Relaxed structures from a DFT study of CF2C(O)CHC(CF)O adsorbed on Cu(111)

They can include metastable forms and reference structures, such as a clean host or a free molecule. Learned potentials proposed many of the starting structures, and made any amorphous part.

A slab (C5Cu100F3HO2), relaxed in rev-vdW-DF2 with the first 50 atoms held:
111
Lattice="12.7551 0 0 -6.3776 11.0463 0 0 0 22.5" pbc="T T F"
Cu 1.275 0.736 6
Cu 3.826 0.736 6
Cu 6.378 0.736 6
Cu 8.929 0.736 6
Cu 11.48 0.736 6
Cu 0 2.946 6
Cu 2.551 2.946 6
Cu 5.102 2.946 6
Cu 7.653 2.946 6
Cu 10.204 2.946 6
Cu -1.276 5.155 6
Cu 1.275 5.155 6
Cu 3.826 5.155 6
Cu 6.378 5.155 6
Cu 8.929 5.155 6
Cu -2.551 7.364 6
Cu 0 7.364 6
Cu 2.551 7.364 6
Cu 5.102 7.364 6
Cu 7.653 7.364 6
Cu -3.827 9.573 6
Cu -1.276 9.573 6
Cu 1.275 9.573 6
Cu 3.826 9.573 6
Cu 6.378 9.573 6
Cu 0 0 8.083
Cu 2.551 0 8.083
Cu 5.102 0 8.083
Cu 7.653 0 8.083
Cu 10.204 0 8.083
Cu -1.276 2.209 8.083
Cu 1.276 2.209 8.083
Cu 3.826 2.209 8.083
Cu 6.378 2.209 8.083
Cu 8.929 2.209 8.083
Cu -2.551 4.418 8.083
Cu 0 4.418 8.083
Cu 2.551 4.418 8.083
Cu 5.102 4.418 8.083
Cu 7.653 4.418 8.083
Cu -3.827 6.628 8.083
Cu -1.276 6.628 8.083
Cu 1.275 6.628 8.083
Cu 3.826 6.628 8.083
Cu 6.378 6.628 8.083
Cu -5.102 8.837 8.083
Cu -2.551 8.837 8.083
Cu 0 8.837 8.083
Cu 2.551 8.837 8.083
Cu 5.102 8.837 8.083
Cu 5.095 1.485 10.141
Cu 7.64 1.489 10.129
Cu 1.274 3.678 10.131
Cu 3.837 3.697 10.125
Cu 6.369 3.704 10.134
Cu 8.924 3.689 10.144
Cu 2.548 5.893 10.136
Cu 5.105 5.909 10.138
Cu 7.649 5.905 10.139
Cu -3.833 8.1 10.145
Cu -1.285 8.091 10.147
Cu 1.265 8.092 10.144
Cu 3.824 8.098 10.132
Cu -2.555 10.309 10.14
Cu -0.007 10.312 10.144
Cu 2.54 10.306 10.13
Cu 2.537 1.465 10.156
Cu 10.214 1.468 10.166
Cu -1.275 3.671 10.189
Cu -2.531 5.864 10.187
Cu -0.026 5.878 10.173
Cu 6.368 8.139 10.181
Cu -5.122 10.317 10.185
Cu 5.097 10.326 10.189
Cu 0.007 1.459 10.259
Cu 3.903 0.736 12.198
Cu 6.356 0.736 12.208
Cu 8.812 0.693 12.155
Cu 0.143 3.01 12.212
Cu 2.637 2.986 12.159
Cu 5.106 2.965 12.206
Cu 7.576 2.959 12.191
Cu 10.038 2.976 12.18
Cu 1.32 5.204 12.18
Cu 3.838 5.177 12.203
Cu 6.356 5.178 12.211
Cu 8.871 5.186 12.212
Cu -2.563 7.363 12.205
Cu -0.017 7.38 12.201
Cu 2.533 7.362 12.202
Cu 5.076 7.364 12.208
Cu 7.629 7.374 12.205
Cu -3.8 9.546 12.192
Cu 3.735 9.524 12.171
Cu -1.274 9.561 12.205
Cu 1.235 9.555 12.213
Cu 1.47 0.715 12.329
Cu 11.323 0.693 12.281
Cu 6.326 9.563 12.306
Cu -1.321 5.171 12.399
O 10.827 2.201 13.805
C -0.633 4.208 13.929
O 5.891 10.838 13.974
C -0.809 2.791 14.195
C 1.822 0.084 14.378
C 0.457 0.613 14.392
C 0.317 2.013 14.598
F 0.342 4.773 14.727
F -4.42 9.828 14.761
F 2.767 0.803 15.04
H 1.181 2.547 14.993

A slab (C5Cu100F3HO2), relaxed in rev-vdW-DF2 with the first 50 atoms held:
111
Lattice="12.7551 0 0 -6.3776 11.0463 0 0 0 22.5" pbc="T T F"
Cu 1.275 0.736 6
Cu 3.826 0.736 6
Cu 6.378 0.736 6
Cu 8.929 0.736 6
Cu 11.48 0.736 6
Cu 0 2.946 6
Cu 2.551 2.946 6
Cu 5.102 2.946 6
Cu 7.653 2.946 6
Cu 10.204 2.946 6
Cu -1.276 5.155 6
Cu 1.275 5.155 6
Cu 3.826 5.155 6
Cu 6.378 5.155 6
Cu 8.929 5.155 6
Cu -2.551 7.364 6
Cu 0 7.364 6
Cu 2.551 7.364 6
Cu 5.102 7.364 6
Cu 7.653 7.364 6
Cu -3.827 9.573 6
Cu -1.276 9.573 6
Cu 1.275 9.573 6
Cu 3.826 9.573 6
Cu 6.378 9.573 6
Cu 0 0 8.083
Cu 2.551 0 8.083
Cu 5.102 0 8.083
Cu 7.653 0 8.083
Cu 10.204 0 8.083
Cu -1.276 2.209 8.083
Cu 1.276 2.209 8.083
Cu 3.826 2.209 8.083
Cu 6.378 2.209 8.083
Cu 8.929 2.209 8.083
Cu -2.551 4.418 8.083
Cu 0 4.418 8.083
Cu 2.551 4.418 8.083
Cu 5.102 4.418 8.083
Cu 7.653 4.418 8.083
Cu -3.827 6.628 8.083
Cu -1.276 6.628 8.083
Cu 1.275 6.628 8.083
Cu 3.826 6.628 8.083
Cu 6.378 6.628 8.083
Cu -5.102 8.837 8.083
Cu -2.551 8.837 8.083
Cu 0 8.837 8.083
Cu 2.551 8.837 8.083
Cu 5.102 8.837 8.083
Cu 5.12 1.483 10.094
Cu 7.676 1.488 10.119
Cu 10.209 1.49 10.136
Cu -1.26 3.698 10.146
Cu 6.379 3.684 10.139
Cu 8.943 3.69 10.132
Cu 5.084 5.879 10.149
Cu 7.648 5.878 10.129
Cu 3.804 8.098 10.149
Cu 6.356 8.094 10.132
Cu -0.009 10.305 10.133
Cu 2.544 10.315 10.139
Cu 5.085 10.322 10.133
Cu 0.009 1.474 10.17
Cu 2.535 1.479 10.174
Cu 1.303 3.665 10.218
Cu 3.799 3.668 10.187
Cu -2.554 5.911 10.17
Cu -0.004 5.924 10.199
Cu 2.534 5.886 10.157
Cu -3.84 8.101 10.169
Cu -1.295 8.101 10.195
Cu 1.245 8.094 10.176
Cu -5.107 10.308 10.168
Cu -2.573 10.298 10.172
Cu 3.963 0.805 12.086
Cu 6.474 0.783 12.139
Cu 1.157 0.748 12.241
Cu 11.432 0.741 12.203
Cu 8.95 0.759 12.207
Cu -0.02 2.962 12.23
Cu 5.153 2.992 12.183
Cu 7.675 2.958 12.198
Cu 10.205 2.96 12.209
Cu 6.348 5.144 12.204
Cu 8.892 5.123 12.197
Cu -1.283 5.155 12.216
Cu 1.264 5.161 12.239
Cu 3.792 5.16 12.214
Cu 5.041 7.341 12.216
Cu 7.538 7.295 12.161
Cu 2.522 7.358 12.216
Cu -3.977 9.474 12.234
Cu 6.259 9.526 12.161
Cu 1.326 9.605 12.191
Cu 3.797 9.572 12.21
Cu -1.204 9.657 12.197
Cu -2.634 7.284 12.258
Cu -0.041 7.46 12.429
Cu 2.557 2.911 12.538
O -4.244 10.874 13.745
C 3.444 1.79 13.925
O -2.977 8.408 13.922
C 3.305 0.362 14.091
C -0.636 8.342 14.312
C -1.93 9.126 14.26
C -1.939 10.536 14.401
F 4.526 2.303 14.638
H -1.038 11.014 14.787
F 0.39 9.057 14.891
F -0.786 7.199 15.06

A slab (C5Cu100F3HO2), relaxed in rev-vdW-DF2 with the first 50 atoms held:
111
Lattice="12.7551 0 0 -6.3776 11.0463 0 0 0 22.5" pbc="T T F"
Cu 1.275 0.736 6
Cu 3.826 0.736 6
Cu 6.378 0.736 6
Cu 8.929 0.736 6
Cu 11.48 0.736 6
Cu 0 2.946 6
Cu 2.551 2.946 6
Cu 5.102 2.946 6
Cu 7.653 2.946 6
Cu 10.204 2.946 6
Cu -1.276 5.155 6
Cu 1.275 5.155 6
Cu 3.826 5.155 6
Cu 6.378 5.155 6
Cu 8.929 5.155 6
Cu -2.551 7.364 6
Cu 0 7.364 6
Cu 2.551 7.364 6
Cu 5.102 7.364 6
Cu 7.653 7.364 6
Cu -3.827 9.573 6
Cu -1.276 9.573 6
Cu 1.275 9.573 6
Cu 3.826 9.573 6
Cu 6.378 9.573 6
Cu 0 0 8.083
Cu 2.551 0 8.083
Cu 5.102 0 8.083
Cu 7.653 0 8.083
Cu 10.204 0 8.083
Cu -1.276 2.209 8.083
Cu 1.276 2.209 8.083
Cu 3.826 2.209 8.083
Cu 6.378 2.209 8.083
Cu 8.929 2.209 8.083
Cu -2.551 4.418 8.083
Cu 0 4.418 8.083
Cu 2.551 4.418 8.083
Cu 5.102 4.418 8.083
Cu 7.653 4.418 8.083
Cu -3.827 6.628 8.083
Cu -1.276 6.628 8.083
Cu 1.275 6.628 8.083
Cu 3.826 6.628 8.083
Cu 6.378 6.628 8.083
Cu -5.102 8.837 8.083
Cu -2.551 8.837 8.083
Cu 0 8.837 8.083
Cu 2.551 8.837 8.083
Cu 5.102 8.837 8.083
Cu 5.102 1.477 10.135
Cu 7.657 1.489 10.14
Cu 10.2 1.485 10.142
Cu -1.279 3.674 10.144
Cu 3.817 3.674 10.144
Cu 6.379 3.681 10.135
Cu -0.004 5.892 10.145
Cu 2.54 5.891 10.149
Cu 5.091 5.887 10.134
Cu -1.279 8.101 10.137
Cu 1.269 8.11 10.143
Cu 3.809 8.113 10.134
Cu -2.549 10.309 10.132
Cu 0.008 10.325 10.132
Cu 2.539 10.328 10.138
Cu 5.098 10.314 10.149
Cu 0.02 1.45 10.194
Cu 2.526 1.462 10.171
Cu 1.263 3.676 10.152
Cu 8.923 3.718 10.187
Cu -2.566 5.888 10.164
Cu 7.65 5.906 10.194
Cu -3.844 8.1 10.197
Cu 6.382 8.095 10.174
Cu -5.104 10.303 10.196
Cu 3.873 0.776 12.175
Cu 6.388 0.75 12.204
Cu 8.908 0.758 12.211
Cu 11.428 0.765 12.215
Cu -0.009 2.944 12.221
Cu 5.088 2.943 12.202
Cu 7.632 2.949 12.21
Cu 2.535 2.965 12.199
Cu 10.19 2.958 12.216
Cu -1.255 5.141 12.194
Cu 1.262 5.149 12.219
Cu 3.783 5.138 12.213
Cu 6.294 5.11 12.174
Cu 4.99 7.319 12.161
Cu -2.459 7.376 12.183
Cu 0.023 7.355 12.213
Cu 2.514 7.362 12.214
Cu -3.667 9.602 12.213
Cu -1.189 9.586 12.183
Cu 1.275 9.584 12.214
Cu 3.746 9.581 12.194
Cu 6.214 9.6 12.199
Cu 8.927 5.149 12.32
Cu 7.527 7.336 12.283
Cu 1.247 0.74 12.392
O 7.002 8.831 13.829
O 8.449 6.393 13.914
C -4.404 10.807 13.895
C -4.599 9.387 14.181
C -3.457 7.16 14.618
C -3.507 8.602 14.629
F 2.943 0.323 14.701
H -2.658 9.13 15.066
F -2.316 5.238 15.42
C -2.463 6.544 15.35
F -1.584 7.179 16.106

A slab (C5Cu100F3HO2), relaxed in rev-vdW-DF2 with the first 50 atoms held:
111
Lattice="12.7551 0 0 -6.3776 11.0463 0 0 0 22.5" pbc="T T F"
Cu 1.275 0.736 6
Cu 3.826 0.736 6
Cu 6.378 0.736 6
Cu 8.929 0.736 6
Cu 11.48 0.736 6
Cu 0 2.946 6
Cu 2.551 2.946 6
Cu 5.102 2.946 6
Cu 7.653 2.946 6
Cu 10.204 2.946 6
Cu -1.276 5.155 6
Cu 1.275 5.155 6
Cu 3.826 5.155 6
Cu 6.378 5.155 6
Cu 8.929 5.155 6
Cu -2.551 7.364 6
Cu 0 7.364 6
Cu 2.551 7.364 6
Cu 5.102 7.364 6
Cu 7.653 7.364 6
Cu -3.827 9.573 6
Cu -1.276 9.573 6
Cu 1.275 9.573 6
Cu 3.826 9.573 6
Cu 6.378 9.573 6
Cu 0 0 8.083
Cu 2.551 0 8.083
Cu 5.102 0 8.083
Cu 7.653 0 8.083
Cu 10.204 0 8.083
Cu -1.276 2.209 8.083
Cu 1.276 2.209 8.083
Cu 3.826 2.209 8.083
Cu 6.378 2.209 8.083
Cu 8.929 2.209 8.083
Cu -2.551 4.418 8.083
Cu 0 4.418 8.083
Cu 2.551 4.418 8.083
Cu 5.102 4.418 8.083
Cu 7.653 4.418 8.083
Cu -3.827 6.628 8.083
Cu -1.276 6.628 8.083
Cu 1.275 6.628 8.083
Cu 3.826 6.628 8.083
Cu 6.378 6.628 8.083
Cu -5.102 8.837 8.083
Cu -2.551 8.837 8.083
Cu 0 8.837 8.083
Cu 2.551 8.837 8.083
Cu 5.102 8.837 8.083
Cu -0.008 1.475 10.144
Cu 2.546 1.477 10.139
Cu 5.092 1.476 10.138
Cu 7.644 1.47 10.142
Cu 10.197 1.473 10.14
Cu -1.28 3.684 10.146
Cu 1.273 3.689 10.146
Cu 3.821 3.69 10.14
Cu 6.372 3.68 10.137
Cu 8.92 3.684 10.146
Cu -2.557 5.896 10.147
Cu 0 5.893 10.144
Cu -1.284 8.109 10.146
Cu -2.564 10.316 10.137
Cu 0.003 10.31 10.147
Cu 2.548 5.919 10.173
Cu 5.098 5.905 10.152
Cu 7.645 5.908 10.156
Cu -3.846 8.1 10.156
Cu 1.283 8.103 10.158
Cu 3.839 8.097 10.185
Cu 6.371 8.107 10.222
Cu -5.131 10.308 10.162
Cu 2.555 10.306 10.155
Cu 5.083 10.291 10.202
Cu 1.285 0.798 12.193
Cu 3.817 0.754 12.206
Cu 6.353 0.759 12.201
Cu 8.912 0.775 12.191
Cu 11.453 0.793 12.197
Cu 5.087 2.938 12.206
Cu 7.646 2.939 12.207
Cu -0.006 2.967 12.209
Cu 2.544 2.957 12.208
Cu 10.199 2.958 12.21
Cu 3.801 5.119 12.197
Cu 6.382 5.094 12.172
Cu 8.952 5.125 12.2
Cu -1.276 5.153 12.212
Cu 1.26 5.158 12.21
Cu -2.528 7.362 12.203
Cu -0.028 7.357 12.191
Cu -3.809 9.603 12.182
Cu -1.302 9.587 12.195
Cu 1.2 9.614 12.199
Cu 5.096 7.262 12.27
Cu 7.732 7.317 12.285
Cu 2.507 7.359 12.314
Cu 3.779 9.608 12.308
Cu 6.39 9.69 12.263
C 2.917 8.629 13.809
O 6.229 9.39 14.221
C 5.034 7.298 14.343
C 7.563 7.42 14.303
C 6.222 8.113 14.329
F 1.832 9.26 14.451
H 5.18 6.306 14.786
C 3.746 7.942 14.809
F 7.554 6.186 14.903
F -4.22 8.152 14.916
O 3.441 7.859 15.994
